Relaxed structures from a DFT study of a free-standing 0.44 nm diameter [100] nanowire of Mo (Im-3m); 3 atoms per repeat

They can include metastable forms, forms that only their symmetry keeps from distorting, and reference structures, such as a clean host or a free molecule. Many lattices were held, and may come from another functional.

A wire (3 Mo atoms), relaxed in PBEsol:
3
Lattice="3.1541 0 0 0 14.3 0 0 -7.15 12.3842" pbc="T F F"
Mo 0.171 2.857 5.489
Mo 1.551 4.736 5.721
Mo 1.547 3.132 7.366

A wire (3 Mo atoms), relaxed in PBEsol:
3
Lattice="3.1541 0 0 0 14.3 0 0 -7.15 12.3842" pbc="T F F"
Mo 0 2.885 5.502
Mo 1.577 4.738 5.72
Mo 1.577 3.101 7.354

A wire (3 Mo atoms), relaxed in r2SCAN:
3
Lattice="3.1541 0 0 0 14.3 0 0 -7.15 12.3842" pbc="T F F"
Mo 0.176 2.856 5.487
Mo 1.55 4.744 5.713
Mo 1.543 3.125 7.376

A wire (3 Mo atoms, net moment 0.3 μB), relaxed in r2SCAN:
3
Lattice="3.1541 0 0 0 14.3 0 0 -7.15 12.3842" pbc="T F F"
Mo 0.301 2.859 5.323
Mo 1.882 4.634 5.814
Mo 1.087 3.232 7.44
